Relaxed surfaces of Li2ZnSnSe4 (I-4)

Miller indices refer to the conventional cell with roughly a = 5.9 Å, c = 11.3 Å. A slab's termination, or an adsorbate's site, needn't be the most stable one. Unless it was free, the lattice is the bulk crystal's, which may come from another functional.

A (101) slab (6 Li, 12 Se, 3 Sn and 3 Zn atoms), relaxed in r2SCAN+rVV10 with the first 10 atoms held:
24
Lattice="5.8867 0 0 -2.9434 6.3427 0 0 0 29.2704" pbc="T T F"
Li 0 6.099 11.701
Se 1.444 4.111 12.354
Zn 0 2.245 13.005
Se 1.442 0.378 13.658
Sn 2.943 4.733 14.309
Se 4.443 2.772 14.909
Li 2.943 0.879 15.612
Se 1.501 5.33 16.313
Li 0 3.367 16.916
Se 1.444 1.379 17.569
Se 4.354 0.506 7.185
Se 1.48 3.038 8.291
Zn 0.33 5.118 8.363
Sn -0.007 1.143 9.038
Se -1.526 5.474 9.816
Li 2.922 3.48 10.294
Se 4.468 1.691 11.14
Zn 2.957 5.83 18.148
Se -1.489 3.986 18.935
Sn 2.918 2.003 19.528
Se 4.424 0.004 20.096
Li 0.308 4.22 20.613
Li 0.153 0.9 21.633
Se 1.834 2.599 21.729

A (100) slab (8 Li, 16 Se, 4 Sn and 4 Zn atoms), relaxed in r2SCAN+rVV10:
32
Lattice="5.8867 0 0 0 11.2367 0 0 0 26.1084" pbc="T T F"
Se 1.074 4.646 7.048
Se 4.531 1.283 7.154
Sn 0.036 2.937 8.451
Li 2.784 5.193 8.672
Li 5.809 8.195 8.79
Zn 3.274 0.568 8.967
Se 4.3 9.789 9.963
Se 1.424 1.444 10.106
Se 1.523 6.893 10.126
Se 4.441 4.169 10.189
Zn 5.855 5.578 11.537
Li 5.841 11.185 11.489
Li 2.892 2.822 11.635
Sn 2.931 8.399 11.632
Se 4.47 6.945 13.036
Se 1.502 9.937 13.041
Se 4.36 1.326 13.073
Se 1.441 4.318 13.067
Sn 0.012 2.781 14.477
Li 0.052 8.441 14.473
Li 2.989 5.566 14.62
Zn 2.976 11.196 14.571
Se 4.389 9.788 15.92
Se 1.421 1.275 15.982
Se 1.519 7.062 16.003
Se 4.53 4.171 16.146
Zn 5.556 6.186 17.142
Li 3.021 2.576 17.319
Li 0.159 10.811 17.436
Sn 2.907 8.555 17.657
Se 4.299 6.901 18.955
Se 1.87 10.264 19.06

A (101) slab (12 Li, 24 Se, 6 Sn and 6 Zn atoms), relaxed in r2SCAN+rVV10 with the first 22 atoms held:
48
Lattice="6.9923 0 0 -2.0364 10.6796 0 0 0 29.9235" pbc="T T F"
Se 2.166 0.585 11.752
Se 4.644 5.924 11.752
Li 1.018 2.772 12.354
Li 3.496 8.112 12.354
Se 5.599 2.299 13.008
Se 1.084 7.639 13.008
Zn 4.514 4.395 13.658
Zn 0 9.735 13.658
Se 2.214 3.873 14.311
Se 4.692 9.212 14.311
Sn 5.533 0.677 14.962
Sn 1.018 6.017 14.962
Se 3.123 0.143 15.562
Se 5.601 5.483 15.562
Li 2.036 2.3 16.265
Li 4.514 7.64 16.265
Se -0.312 1.734 16.967
Se 2.166 7.074 16.967
Li 5.533 3.922 17.569
Li 1.018 9.262 17.569
Se 3.121 3.449 18.222
Se -1.394 8.789 18.222
Li 3.286 1.491 7.555
Se 0.905 1.011 7.726
Se 3.543 6.439 7.723
Se 0.103 8.034 8.843
Se 4.713 2.757 9.037
Zn 0.122 2.879 8.953
Zn 2.481 8.152 8.953
Sn 3.547 4.942 9.718
Sn -0.975 10.114 9.783
Se 1.123 4.408 10.397
Se 3.545 9.74 10.353
Li -0.042 6.61 11.008
Li 4.491 1.218 11.101
Zn 6.536 0.163 18.913
Zn 2.073 5.528 18.971
Se -0.272 5.052 19.49
Se 2.184 10.369 19.468
Sn 5.511 7.185 20.23
Sn 3.125 1.89 20.263
Se 0.623 1.413 20.7
Se 3.157 6.54 20.864
Li 1.797 8.592 21.199
Li 6.205 3.442 21.379
Se -0.37 8.037 22.296
Li -1.133 10.323 22.349
Se 4.091 2.613 22.376

A (211) slab (8 Li, 16 Se, 4 Sn and 4 Zn atoms), relaxed in r2SCAN+rVV10 with the first 12 atoms held:
32
Lattice="6.9923 0 0 -0.4416 10.863 0 0 0 24.237" pbc="T T F"
Se 4.337 7.001 10.37
Zn 2.036 7.774 10.689
Se 3.43 3.127 11.058
Li 1.018 3.887 11.33
Se 1.907 10.032 11.624
Li 0 0 11.971
Se 0.95 6.25 12.266
Sn 5.533 6.976 12.611
Se 6.815 2.317 12.933
Zn 4.514 3.089 13.252
Se 5.466 9.306 13.622
Li 3.055 10.066 13.893
Se 3.498 4.688 6.955
Se 2.358 0.733 7.776
Sn 1.51 5.477 7.996
Se 1.14 7.907 8.36
Zn 0.392 1.629 8.651
Li 5.724 8.49 8.925
Se 6.805 3.909 9.026
Li 4.432 4.678 9.326
Se 5.894 0.038 9.637
Sn 3.473 0.796 10.02
Se 4.256 5.381 14.119
Li 1.923 6.385 14.737
Se 3.394 1.642 14.882
Sn 0.955 2.363 15.238
Zn 0.196 9.631 15.382
Se 2.239 8.655 15.769
Li 5.6 4.924 16.134
Se 0.986 4.584 16.36
Li 3.758 10.674 16.475
Se 6.799 0.602 16.691

A (114) slab (10 Li, 20 Se, 5 Sn and 5 Zn atoms), relaxed in r2SCAN+rVV10 with the first 12 atoms held:
40
Lattice="8.3251 0 0 4.1626 10.0436 0 0 0 25.9209" pbc="T T F"
Se 2.122 0.449 11.795
Se 6.203 0.447 11.797
Sn 2.081 2.989 11.841
Li 6.244 2.989 11.841
Se 4.161 3.839 13.027
Zn 4.163 6.286 13.005
Li 8.325 6.286 13.005
Se 8.327 3.772 13.072
Se 6.203 7.04 14.126
Se 10.447 7.043 14.124
Li 6.244 9.582 14.169
Sn 10.406 9.582 14.169
Se 6.043 7.089 7.002
Li 6.307 9.45 7.569
Sn 10.448 8.969 8.052
Se 8.3 0.592 8.166
Se 4.262 0.523 8.334
Li 4.172 2.966 8.424
Zn 8.161 2.825 8.913
Se 1.981 3.801 9.374
Sn 6.242 6.49 9.358
Se 6.169 3.9 9.5
Li 10.389 6.253 9.762
Se 8.31 7.304 10.646
Se 4.171 7.223 10.699
Li 4.199 9.761 10.66
Zn 8.308 9.787 10.689
Se 4.172 0.564 15.136
Se 8.285 0.425 15.314
Zn 8.348 2.891 15.447
Li 4.28 3.043 15.501
Se 6.405 3.761 16.621
Sn 6.193 6.29 16.606
Se 2.082 3.092 16.737
Li 10.427 6.499 16.705
Zn 7.67 9.622 17.211
Li 4.437 9.527 17.616
Se 8.222 7.387 17.74
Se 4.214 7.052 17.9
Se 2.121 1.217 18.242
